Relaxed structures: amorphous Ti50Si34Zr16 oxide

A learned potential made each cell by melting and quenching, and DFT then relaxed it at 0 K.

A cell of the glass, with its volume free (O66Si11Ti17Zr5), relaxed in r2SCAN+rVV10:
99
Lattice="10.8127 0 0 0 10.8127 0 0 0 10.8127" pbc="T T T"
O 8.548 4.857 0
Zr 8.067 0.386 0.083
O 6.12 10.488 0.123
O 8.405 9.119 0.178
O 5.044 3.663 0.274
O 0.88 0.318 0.528
O 9.956 7.235 0.781
O 5.861 8.171 0.832
O 3.47 10.592 0.996
O 7.306 1.808 1.26
Ti 9.146 5.517 1.502
Si 1.605 5.646 1.482
Ti 5.07 9.942 1.536
O 9.446 10.788 1.703
Si 0.016 0.853 1.79
O 2.796 4.589 1.794
O 10.502 2.413 1.897
Ti 4.585 4.289 1.912
O 0.186 5.084 2.042
O 1.936 7.098 2.144
Zr 8.98 8.652 2.117
O 5.253 5.919 2.244
O 7.876 6.831 2.151
Si 6.485 1.811 2.625
Ti 6.143 7.424 2.705
O 4.486 8.594 2.736
O 5.564 0.415 2.832
O 5.488 3.024 2.867
O 7.18 9.262 2.869
O 0.926 0.459 3.076
O 8.877 4.493 3.07
Ti 10.5 3.473 3.435
Ti 2.951 7.845 3.423
O 10.521 8.928 3.486
O 7.471 1.485 3.907
O 1.474 3.452 3.91
Si 0.818 10.002 4.025
O 2.251 9.322 4.196
Ti 6.921 10.662 4.394
O 8.851 7.248 4.546
O 10.061 2.026 4.612
O 4.197 4.437 4.58
O 6.874 4.906 4.625
O 5.831 7.532 4.552
O 2.951 6.758 4.797
Ti 8.578 5.479 4.916
Ti 2.576 3.877 5.23
O 10.215 4.603 5.167
O 8.36 9.892 5.152
Si 5.557 4.568 5.467
Ti 9.789 8.489 5.517
O 0.196 10.324 5.499
O 0.405 7.388 5.971
O 6.25 0.189 6.125
Ti 10.471 1.263 6.133
Si 5.461 7.425 6.12
O 5.803 3.138 6.208
O 3.045 2.469 6.292
O 1.772 5.151 6.304
O 5.346 5.838 6.509
Ti 2.128 7.164 6.462
O 4.053 8.144 6.605
O 8.609 5.624 6.785
O 0.456 2.776 6.863
O 6.588 8.277 6.919
O 8.893 1.051 7.071
Zr 10.658 4.774 7.146
Ti 7.629 9.769 7.096
O 9.194 8.754 7.19
Ti 5.421 1.763 7.294
O 1.927 9.068 7.328
O 4.092 0.364 7.713
O 0.858 0.566 7.942
Ti 3.761 9.453 8.013
Zr 2.18 2.269 8.126
O 9.039 3.565 8.142
Si 8.502 2.042 8.327
O 2.035 6.704 8.263
O 6.865 1.91 8.395
O 4.342 2.884 8.516
Si 1.07 9.853 8.472
O 1.434 4.152 8.725
Zr 8.032 5.337 8.844
O 10.066 6.233 8.855
O 7.448 10.098 8.863
O 6.232 4.661 8.961
O 4.925 8.72 9.142
Si 2.176 5.497 9.316
O 10.721 9.105 9.273
O 7.738 7.306 9.426
Si 4.856 4.067 9.531
O 3.745 5.234 9.516
O 2.369 9.941 9.543
O 9.149 1.47 9.681
Ti 9.623 7.73 9.811
O 2.61 1.692 10.014
Ti 6.54 8.705 10.025
Si 2.38 0.302 10.746
O 1.491 5.902 10.706

A cell of the glass, with its volume free (O66Si11Ti16Zr6), relaxed in r2SCAN+rVV10:
99
Lattice="10.6696 0 0 0 10.6696 0 0 0 10.6696" pbc="T T T"
O 9.902 9.356 0.143
O 7.409 7.403 0.401
O 5.884 2.765 0.481
O 1.588 5.801 0.745
Ti 8.787 6.301 0.694
O 1.721 0.621 0.824
Zr 3.749 5.437 0.799
O 6.062 9.686 0.876
O 1.512 8.32 1.055
O 9.533 1.775 1.18
Si 6.444 8.203 1.436
Si 10.665 8.857 1.468
O 5.055 7.427 1.786
O 10.077 7.386 1.909
Si 5.236 2.731 1.968
O 3.783 2.013 2.057
O 8.475 5.392 2.219
O 4.857 4.327 2.304
O 3.429 9.952 2.385
Ti 2.512 0.821 2.498
Ti 1.2 6.517 2.468
O 3.056 6.105 2.729
O 7.429 8.384 2.71
O 10.651 9.853 2.706
Si 9.753 1.785 2.81
O 6.194 2.118 3.092
O 0.302 5.186 3.15
Zr 3.617 8.189 3.238
O 0.673 1.698 3.259
O 9.252 3.23 3.335
Si 9.406 4.802 3.426
O 8.708 0.837 3.625
O 1.585 8.009 3.701
Ti 4.606 5.126 4.106
Si 7.575 8.609 4.277
O 2.6 0.699 4.422
Ti 0.203 9.252 4.492
O 4.665 6.876 4.595
Zr 7.046 1.3 4.664
O 6.179 4.714 4.706
O 6.616 9.827 4.736
O 9.058 5.41 4.865
O 9.062 8.834 4.857
O 4.045 9.18 4.943
O 1.093 3.57 5.244
O 7.153 7.295 5.17
Ti 1.149 1.733 5.308
O 0.285 0.057 5.376
O 3.705 4.164 5.42
O 5.068 1.567 5.692
O 7.778 2.958 5.708
O 2.051 6.314 5.843
Ti 3.623 0.094 5.943
Zr 7.55 5.208 6.101
Zr 5.465 8.097 6.147
O 0.289 8.163 6.1
Ti 1.87 4.671 6.419
O 2.7 1.738 6.576
O 10.274 2.082 6.701
Ti 4.277 2.9 6.691
O 7.608 0.751 6.869
Ti 2.065 7.904 6.884
Ti 9.232 8.23 6.855
O 2.446 9.718 6.853
O 5.173 10.044 7.057
Ti 8.664 2.342 7.229
O 7.347 8.855 7.239
O 6.127 6.297 7.399
O 3.904 7.454 7.387
O 9.072 6.538 7.453
Si 6.701 10.311 7.608
O 3.002 3.99 7.842
O 8.37 4.198 7.768
O 5.654 3.223 7.902
O 0.643 4.673 7.952
O 9.767 9.28 8.204
O 1.334 7.322 8.376
Ti 9.734 5.243 8.732
Ti 4.969 6.748 8.803
O 6.482 0.042 9.166
O 2.25 1.642 9.173
Ti 1.85 3.392 9.254
O 10.238 0.886 9.426
O 8.251 2.333 9.44
O 5.474 8.348 9.416
O 1.447 9.754 9.444
Si 10.49 9.99 9.435
Zr 6.65 3.706 9.585
O 10.633 3.406 9.957
O 5.368 5.347 10.04
O 10.244 6.503 10.039
O 3.332 6.864 9.989
Si 2.398 0.296 10.069
O 8.281 4.986 10.126
Si 5.429 9.848 10.064
O 3.939 10.462 10.065
Ti 1.532 7.216 10.173
Si 9.651 2.133 10.279
O 2.944 3.862 10.565

A cell of the glass, with its volume free (O68Si12Ti17Zr5), relaxed in r2SCAN+rVV10:
102
Lattice="10.9862 0 0 0 10.9862 0 0 0 10.9862" pbc="T T T"
O 10.308 7.744 0.029
O 1.271 1.122 0.512
O 0.61 3.885 1.024
O 6.211 6.472 1.023
O 3.14 10.044 0.99
Si 7.966 0.628 1.316
O 1.957 6.097 1.279
Ti 10.951 2.025 1.352
O 0.672 9.445 1.517
O 7.379 10.104 1.465
O 9.446 1.014 1.838
O 6.937 1.724 1.928
Si 1.272 4.91 2.171
Si 2.135 9.699 2.18
O 8.584 6.197 2.506
O 6.124 4.243 2.668
Ti 6.785 6.065 2.693
O 4.992 10.207 2.924
Si 6.217 2.674 3.006
O 2.5 8.366 3.042
O 0.586 2.079 3.053
O 2.403 4.243 3.108
O 0.148 5.564 3.132
Ti 6.631 9.448 3.206
O 2.25 10.902 3.268
O 4.75 2.111 3.424
O 6.273 7.719 3.371
O 9.377 3.641 3.591
O 8.407 9.569 3.807
Ti 9.486 5.457 3.881
Zr 4.201 0.201 4.399
Ti 1.041 0.991 4.369
O 7.109 2.627 4.44
O 10.825 10.609 4.395
Si 2.258 8.186 4.626
Zr 3.35 3.53 4.692
O 7.479 5.455 4.652
O 2.718 1.695 4.756
Ti 9.052 2.495 4.928
Si 9.378 10.18 4.898
O 0.704 7.962 5.007
O 4.841 5.135 5.063
O 2.983 6.825 5.094
O 6.172 10.468 5.103
O 2.958 9.501 5.387
O 8.65 0.577 5.509
O 10.819 2.301 5.515
Ti 6.52 4.207 5.51
O 10.014 5.953 5.838
O 4.922 2.802 5.894
Si 4.198 6.316 6.009
O 8.661 3.726 6.215
O 9.4 9.17 6.191
O 5.258 7.508 6.274
O 1.475 0.722 6.629
O 2.228 3.544 6.557
Ti 10.777 8.039 6.604
Ti 7.155 10.835 6.628
O 4.091 0.438 6.677
Si 9.578 4.91 7.003
Ti 0.823 2.369 7.14
Si 4.856 1.792 7.164
Ti 2.509 10.216 7.194
O 6.411 1.303 7.304
O 6.343 4.431 7.302
O 1.109 9.093 7.308
O 3.647 5.688 7.381
Si 5.321 8.255 7.71
O 6.517 9.373 7.696
O 10.685 4.068 7.849
O 8.49 5.502 8.095
O 3.877 8.955 8.055
O 10.41 7.216 8.229
O 10.591 1.266 8.268
O 8.324 10.937 8.32
O 4.31 2.56 8.461
Zr 3.072 4.139 8.52
Si 7.33 4.401 8.58
O 8.066 2.959 8.747
O 5.707 7.199 8.849
O 1.542 2.681 9.007
O 2.399 10.883 9.099
Ti 8.981 1.492 9.164
O 1.498 5.269 9.579
Ti 0.911 0.813 9.733
Ti 9.407 6.902 9.685
O 7.982 7.985 9.849
Zr 7.342 9.844 9.787
O 6.651 4.847 9.931
Ti 0.079 4.068 9.951
O 5.483 10.161 10.115
O 10.872 10.259 10.111
O 3.905 5.164 10.177
Zr 3.643 9.495 10.198
O 9.755 5.137 10.315
O 1.713 8.281 10.288
Ti 5.471 6.212 10.389
O 10.246 2.337 10.471
Ti 2.494 6.52 10.648
O 8.04 0.715 10.658
O 4.043 7.559 10.797
Si 0.365 8.959 10.982

A cell of the glass, with its volume free (O66Si11Ti17Zr5), relaxed in r2SCAN+rVV10:
99
Lattice="10.7367 0 0 0 10.7367 0 0 0 10.7367" pbc="T T T"
O 2.387 4.449 0.239
O 4.526 6.175 0.217
Ti 1.951 10.569 0.24
O 8.91 1.068 0.255
O 5.869 0.637 0.418
Si 3.952 4.698 0.473
O 0.202 9.915 0.486
Ti 4.66 2.107 0.928
O 0.997 1.38 1.033
O 1.504 7.065 0.961
Zr 0.796 3.427 1.101
O 10.214 4.986 1.125
O 9.355 8.122 1.464
Ti 10.107 0.585 1.633
Ti 10.641 6.743 1.598
O 6.317 2.574 1.831
O 2.873 10.126 1.762
O 4.314 4.128 1.979
O 8.173 10.312 2.009
O 6.861 8.009 2.148
O 9.824 2.485 2.233
Ti 6.787 0.779 2.301
Si 8.254 8.742 2.44
O 3.702 1.756 2.461
O 4.273 8.157 2.623
O 1.674 3.731 2.848
Si 3.955 9.741 2.893
O 5.428 10.515 2.889
Ti 6.169 4.128 3.051
O 5.732 5.895 3.138
Si 5.663 7.484 3.1
O 7.983 4.165 3.299
O 10.251 0.08 3.448
O 0.144 6.868 3.434
Si 8.846 2.803 3.503
Ti 3.277 3.202 3.46
O 7.746 1.59 3.663
O 8.719 8.764 4.005
O 5.292 3.377 4.395
O 3.44 9.981 4.428
O 5.943 8.1 4.567
Si 9.523 10.041 4.685
O 9.706 2.869 4.845
Ti 0.2 7.392 5.134
O 3.097 2.846 5.197
O 10.707 9.261 5.57
O 8.516 0.056 5.722
O 5.614 0.801 5.911
O 1.784 6.939 5.889
O 4.419 6.471 6.005
O 9.575 6.719 6.036
Si 5.659 7.53 6.038
Ti 4.663 2.442 6.137
Ti 4.032 10.258 6.112
O 0.423 1.155 6.348
Si 10.265 2.487 6.296
O 6.98 6.809 6.553
Ti 7.4 1.218 6.687
O 3.297 1.08 6.796
O 6.558 3.003 6.806
O 0.31 3.793 6.798
Si 3.006 6.345 6.774
O 5.139 8.833 6.873
O 2.72 4.797 7.096
O 2.685 9.432 7.127
Si 8.458 6.792 7.217
O 8.983 2.208 7.296
Zr 0.694 10.258 7.479
Si 1.426 4.19 7.877
O 4.527 2.764 8.028
O 8.647 5.425 8.056
O 8.555 8.072 8.183
O 3.094 7.061 8.256
O 7.157 0.683 8.412
Ti 6.118 3.669 8.57
O 5.763 5.438 8.577
O 0.483 8.51 8.582
O 9.827 0.033 8.724
Ti 3.138 1.552 8.697
O 1.937 2.893 8.675
Ti 3.831 8.894 8.674
O 4.522 10.618 8.757
O 0.789 5.319 8.852
O 1.749 0.306 9.053
Ti 9.017 1.781 9.364
O 7.644 3.235 9.494
O 5.494 8.387 9.496
Zr 1.436 7.109 9.676
Ti 6.24 10.308 9.682
Zr 9.461 8.92 9.795
O 10.177 3.119 9.908
Zr 9.201 5.004 9.88
Ti 6.008 6.608 9.951
O 2.705 8.883 10.082
O 10.125 6.925 10.235
O 7.611 9.413 10.327
O 4.886 3.589 10.388
O 3.353 1.345 10.579
O 7.5 5.964 10.643

A cell of the glass, with its volume free (O66Si11Ti16Zr6), relaxed in r2SCAN+rVV10:
99
Lattice="10.688 0 0 0 10.688 0 0 0 10.688" pbc="T T T"
Ti 3.761 2.881 0.095
Ti 1.519 8.098 0.15
O 5.299 8.804 0.506
O 2.545 1.291 0.557
O 2.05 3.805 0.676
O 8.175 8.168 0.69
Ti 3.535 10.601 0.745
O 3.092 7.41 0.814
O 0.364 7.122 1.034
O 7.068 1.897 1.283
O 5.548 6.331 1.384
Si 4.586 7.645 1.405
O 1.822 9.69 1.425
Ti 8.336 9.779 1.355
O 8.103 5.62 1.484
O 9.976 10.492 1.591
O 4.06 2.817 1.904
Zr 9.957 5.708 1.993
Si 6.737 5.783 2.329
O 10.631 3.701 2.422
Si 0.698 10.416 2.385
O 4.182 0.01 2.556
Zr 2.056 3.3 2.741
O 7.37 10.259 2.842
O 6.348 4.315 2.932
O 1.088 1.207 2.998
Ti 7.175 1.359 3.014
O 3.534 4.909 3.009
O 4.555 8.074 2.967
Ti 4.832 3.53 3.471
O 8.703 2.08 3.584
O 6.958 6.819 3.591
O 10.025 6.978 3.672
O 0.468 9.543 3.727
Si 9.713 3.317 3.771
O 5.693 1.804 4.023
O 8.994 4.738 3.964
O 3.095 2.17 4.139
Ti 4.249 0.431 4.247
O 1.99 7.243 4.226
O 1.603 4.589 4.361
Ti 5.515 7.998 4.515
Ti 3.057 5.852 4.604
Ti 0.465 8.082 4.782
Ti 1.451 1.147 4.981
O 0.026 2.856 4.956
O 2.665 10.571 5.105
O 4.499 4.197 5.164
Zr 8.497 6.469 5.179
O 5.346 9.822 5.193
O 4.504 6.86 5.377
O 10.639 0.44 5.8
O 7.015 7.999 5.765
O 9.541 8.031 5.976
O 7.169 5.352 6.104
O 7.982 0.088 6.19
Zr 0.904 4.219 6.295
Ti 5.847 4.246 6.396
O 2.336 5.681 6.504
O 2.007 2.322 6.567
Si 9.376 0.685 6.741
O 9.958 5.372 6.655
O 1.092 8.139 6.654
O 6.655 2.656 6.8
Ti 6.862 9.461 6.787
O 9.152 2.187 7.313
O 3.507 8.687 7.368
O 3.908 0.704 7.706
Ti 2.52 7.19 7.676
Si 2.582 1.622 7.93
O 5.042 4.603 7.904
Si 7.75 2.73 7.977
Zr 10.21 8.337 7.992
O 7.957 8.8 8.115
O 9.761 10.552 8.13
O 1.486 0.511 8.342
Si 4.036 9.863 8.324
O 0.583 4.053 8.376
O 5.662 9.601 8.376
O 8.082 4.206 8.551
Ti 9.629 5.117 8.648
O 9.298 6.825 8.944
O 3.553 6.368 8.957
O 1.233 7.406 9.035
O 2.712 2.734 9.099
O 7.224 1.883 9.238
Si 4.884 5.508 9.222
Si 0.211 0.288 9.291
O 6.117 6.546 9.4
Zr 6.829 8.321 9.817
O 3.291 9.726 9.764
O 0.24 9.482 9.912
O 10.611 1.67 10.075
Ti 0.763 3.356 10.089
O 4.733 4.34 10.366
O 4.985 1.211 10.548
O 10.206 4.605 10.524
Si 6.62 1.222 10.557
O 7.348 10.436 10.583

A cell of the glass, with its volume free (O68Si12Ti17Zr5), relaxed in r2SCAN+rVV10:
102
Lattice="10.8025 0 0 0 10.8025 0 0 0 10.8025" pbc="T T T"
O 2.901 3.258 0.124
O 4.557 7.134 0.164
O 6.612 5.46 0.268
O 10.373 0.423 0.379
Zr 0.25 6.313 0.469
O 6 10.793 0.849
O 2.13 10.168 0.93
O 0.416 3.516 1.174
O 2.119 5.422 1.216
Si 2 3.788 1.343
Ti 6.853 1.473 1.446
O 5.109 2.457 1.374
Ti 5.879 6.636 1.426
O 8.409 2.7 1.546
O 6.697 8.291 1.514
Si 9.999 0.219 1.93
O 9.642 5.418 1.947
O 8.419 10.511 1.947
O 1.036 7.499 1.995
Ti 9.784 3.32 2.438
Ti 1.738 9.175 2.375
Si 7.754 9.061 2.469
O 4.66 5.98 2.741
Ti 2.827 6.535 2.654
O 8.954 7.969 2.652
O 2.625 3.3 2.758
O 3.269 8.278 2.831
O 0.005 9.951 2.84
O 10.381 1.502 2.88
O 7.186 6.026 2.919
Si 8.787 6.374 2.962
O 6.601 1.434 3.243
Zr 4.451 2.375 3.417
O 4.001 0.484 3.684
O 7.043 9.511 3.838
O 0.065 3.974 4.099
O 8.568 3.016 4.171
O 2.276 5.734 4.154
O 5.646 3.606 4.315
O 1.933 9.982 4.25
O 9.362 6.04 4.43
Ti 0.324 0.316 4.621
Zr 5.876 5.52 4.644
Ti 1.762 4.104 4.791
Si 3.471 10.263 4.816
Ti 7.65 1.53 4.86
O 9.075 0.334 5.068
O 3.211 2.936 5.135
O 4.449 9.029 5.177
Ti 9.345 4.302 5.341
O 0.983 1.793 5.448
O 6.736 7.375 5.408
Ti 6.27 9.197 5.423
O 6.009 0.449 5.649
O 7.562 4.99 5.681
O 9.54 8.157 5.779
O 4.558 5.76 6.146
O 3.247 0.238 6.234
Ti 8.393 6.775 6.216
O 0.283 10.46 6.307
O 7.334 2.216 6.575
O 1.454 4.514 6.59
Ti 9.272 9.706 6.628
Ti 3.018 1.923 6.704
O 9.906 2.963 6.712
O 7.501 9.47 6.827
O 9.702 5.415 6.861
Si 6.03 1.343 7.042
Ti 0.075 1.447 7.302
O 4.702 2.261 7.259
O 1.339 7.061 7.565
Si 4.466 5.962 7.729
Si 1.614 5.494 7.908
O 9.47 0.358 7.976
O 7.989 6.943 7.973
O 1.767 1.595 8.078
O 4.334 7.517 8.223
O 6.169 0.403 8.335
O 10.047 8.609 8.329
Zr 9.681 4.11 8.442
O 3.148 5.227 8.366
O 5.806 5.473 8.476
O 1.691 9.601 8.509
Si 0.831 8.242 8.582
O 10.253 2.291 9.131
O 0.579 5.088 9.162
O 7.937 4.148 9.266
Ti 8.451 8.018 9.325
O 6.474 8.4 9.596
Si 6.467 4.64 9.675
Si 4.875 8.031 9.655
Ti 9.199 0.837 9.79
O 4.337 9.551 9.832
O 5.438 3.42 9.86
O 8.314 9.875 9.894
Ti 6.468 10.394 9.926
Zr 2.663 10.637 9.885
O 4.039 1.248 9.963
O 1.042 7.664 10.09
O 7.57 1.368 10.347
O 9.272 6.959 10.491
Si 4.361 2.613 10.698
